Relaxed surfaces of CuGeAsTe (I212121)

Miller indices refer to the conventional cell with roughly a = 5.8 Å, b = 5.8 Å, c = 11.6 Å. A slab's termination, or an adsorbate's site, needn't be the most stable one. Unless it was free, the lattice is the bulk crystal's, which may come from another functional.

A (112) slab (6 As, 6 Cu, 6 Ge and 6 Te atoms), relaxed in r2SCAN+rVV10 with the first 8 atoms held:
24
Lattice="7.0685 0 0 -0.0097 8.1468 0 0 0 21.9332" pbc="T T F"
Cu 0.489 3.066 10.5
Ge 0.426 7.139 10.459
Cu 4.253 1.03 10.661
Ge 4.307 5.103 10.702
Te 1.809 1.071 11.38
As 5.361 2.992 11.351
Te 1.758 5.064 11.446
As 5.269 7.216 11.474
Ge 2.895 2.956 6.863
Ge 6.815 0.93 6.989
Cu 2.947 7.146 7.943
Cu 6.781 4.85 7.97
Te 4.359 1.03 8.103
Te 4.247 5.008 8.051
As 0.65 6.996 8.054
As 0.822 2.82 8.174
Ge 5.174 3.105 13.795
Cu 5.224 7.127 13.825
Cu 1.802 5.014 14.002
Ge 1.938 1.007 14.057
As 2.995 6.988 14.371
As 2.964 3.077 14.844
Te 6.457 5.113 14.844
Te 6.449 1.008 14.855

A (112) slab with C added as an adsorbate (6 As, 1 C, 6 Cu, 6 Ge and 6 Te atoms), relaxed in r2SCAN+rVV10 with the first 12 atoms held:
25
Lattice="7.0685 0 0 -0.0097 8.1468 0 0 0 21.9332" pbc="T T F"
Ge 2.895 2.956 5.613
Ge 6.815 0.93 5.739
Cu 6.781 4.85 6.72
Cu 2.947 7.146 6.693
Te 4.247 5.008 6.801
As 0.65 6.996 6.804
Te 4.359 1.03 6.853
As 0.822 2.82 6.924
Ge 0.426 7.139 9.209
Cu 0.489 3.066 9.25
Cu 4.253 1.03 9.411
Ge 4.307 5.103 9.452
Te 1.823 1.097 10.005
As 5.372 2.981 10.076
Te 1.778 5.069 10.301
As 5.245 7.223 10.255
Ge 5.38 3.11 12.538
Cu 4.902 6.922 12.604
Ge 2.089 1.022 12.653
Cu 2.373 5.381 12.76
C 2.951 7.434 12.997
Te 6.626 0.967 13.509
Te 6.605 5.186 13.489
As 3.147 3.103 13.556
As 3.469 6.586 14.499

A (112) slab with C added as an adsorbate (6 As, 1 C, 6 Cu, 6 Ge and 6 Te atoms), relaxed in r2SCAN+rVV10 with the first 12 atoms held:
25
Lattice="7.0685 0 0 -0.0097 8.1468 0 0 0 21.9332" pbc="T T F"
Ge 2.895 2.956 5.613
Ge 6.815 0.93 5.739
Cu 6.781 4.85 6.72
Cu 2.947 7.146 6.693
Te 4.247 5.008 6.801
As 0.65 6.996 6.804
Te 4.359 1.03 6.853
As 0.822 2.82 6.924
Ge 0.426 7.139 9.209
Cu 0.489 3.066 9.25
Cu 4.253 1.03 9.411
Ge 4.307 5.103 9.452
Te 1.823 1.099 9.997
As 5.372 2.979 10.078
Te 1.772 5.059 10.275
As 5.257 7.221 10.265
Ge 5.354 3.066 12.54
Ge 2.083 1.06 12.638
Cu 4.946 6.978 12.646
Cu 1.958 4.922 12.821
C 3.089 7.615 13.04
Te 6.64 0.956 13.538
As 3.145 3.009 13.62
Te 6.529 5.139 13.589
As 3.241 6.404 14.307

A (112) slab (6 As, 6 Cu, 6 Ge and 6 Te atoms), relaxed in r2SCAN+rVV10 with the first 12 atoms held:
24
Lattice="7.0685 0 0 -0.0097 8.1468 0 0 0 21.9332" pbc="T T F"
Ge 2.895 2.956 5.613
Ge 6.815 0.93 5.739
Cu 6.781 4.85 6.72
Cu 2.947 7.146 6.693
Te 4.247 5.008 6.801
As 0.65 6.996 6.804
Te 4.359 1.03 6.853
As 0.822 2.82 6.924
Ge 0.426 7.139 9.209
Cu 0.489 3.066 9.25
Cu 4.253 1.03 9.411
Ge 4.307 5.103 9.452
Te 1.816 1.092 10.052
As 5.363 2.987 10.094
Te 1.752 5.047 10.28
As 5.26 7.232 10.25
Ge 5.183 3.095 12.54
Cu 5.225 7.111 12.595
Ge 1.95 0.995 12.742
Cu 1.801 4.997 12.825
As 2.995 6.983 13.138
Te 6.47 0.998 13.581
As 2.972 3.038 13.597
Te 6.443 5.095 13.626

A (112) slab with C added as an adsorbate (6 As, 1 C, 6 Cu, 6 Ge and 6 Te atoms), relaxed in HSE06+D4 with the first 12 atoms held:
25
Lattice="7.0685 0 0 -0.0097 8.1468 0 0 0 21.9332" pbc="T T F"
Ge 2.895 2.956 5.613
Ge 6.815 0.93 5.739
Cu 6.781 4.85 6.72
Cu 2.947 7.146 6.693
Te 4.247 5.008 6.801
As 0.65 6.996 6.804
Te 4.359 1.03 6.853
As 0.822 2.82 6.924
Ge 0.426 7.139 9.209
Cu 0.489 3.066 9.25
Cu 4.253 1.03 9.411
Ge 4.307 5.103 9.452
Te 1.814 1.083 9.957
As 5.354 3.003 10.056
As 5.263 7.206 10.217
Te 1.787 5.091 10.258
Ge 5.403 3.131 12.497
Ge 2.094 1.064 12.591
Cu 4.919 6.923 12.563
Cu 2.342 5.364 12.728
C 2.961 7.496 12.98
Te 6.656 0.993 13.417
As 3.172 3.101 13.495
Te 6.596 5.182 13.479
As 3.455 6.629 14.441

A (112) slab with C added as an adsorbate (6 As, 1 C, 6 Cu, 6 Ge and 6 Te atoms), relaxed in HSE06+D4 with the first 12 atoms held:
25
Lattice="7.0685 0 0 -0.0097 8.1468 0 0 0 21.9332" pbc="T T F"
Ge 2.895 2.956 5.613
Ge 6.815 0.93 5.739
Cu 6.781 4.85 6.72
Cu 2.947 7.146 6.693
Te 4.247 5.008 6.801
As 0.65 6.996 6.804
Te 4.359 1.03 6.853
As 0.822 2.82 6.924
Ge 0.426 7.139 9.209
Cu 0.489 3.066 9.25
Cu 4.253 1.03 9.411
Ge 4.307 5.103 9.452
Te 1.814 1.083 9.956
As 5.352 3 10.061
Te 1.787 5.084 10.224
As 5.269 7.204 10.23
Ge 5.349 3.085 12.501
Ge 2.064 1.08 12.584
Cu 4.915 6.951 12.595
Cu 1.953 4.971 12.767
C 3.016 7.602 13.007
Te 6.64 0.979 13.45
As 3.144 3.012 13.561
Te 6.501 5.137 13.556
As 3.256 6.455 14.291
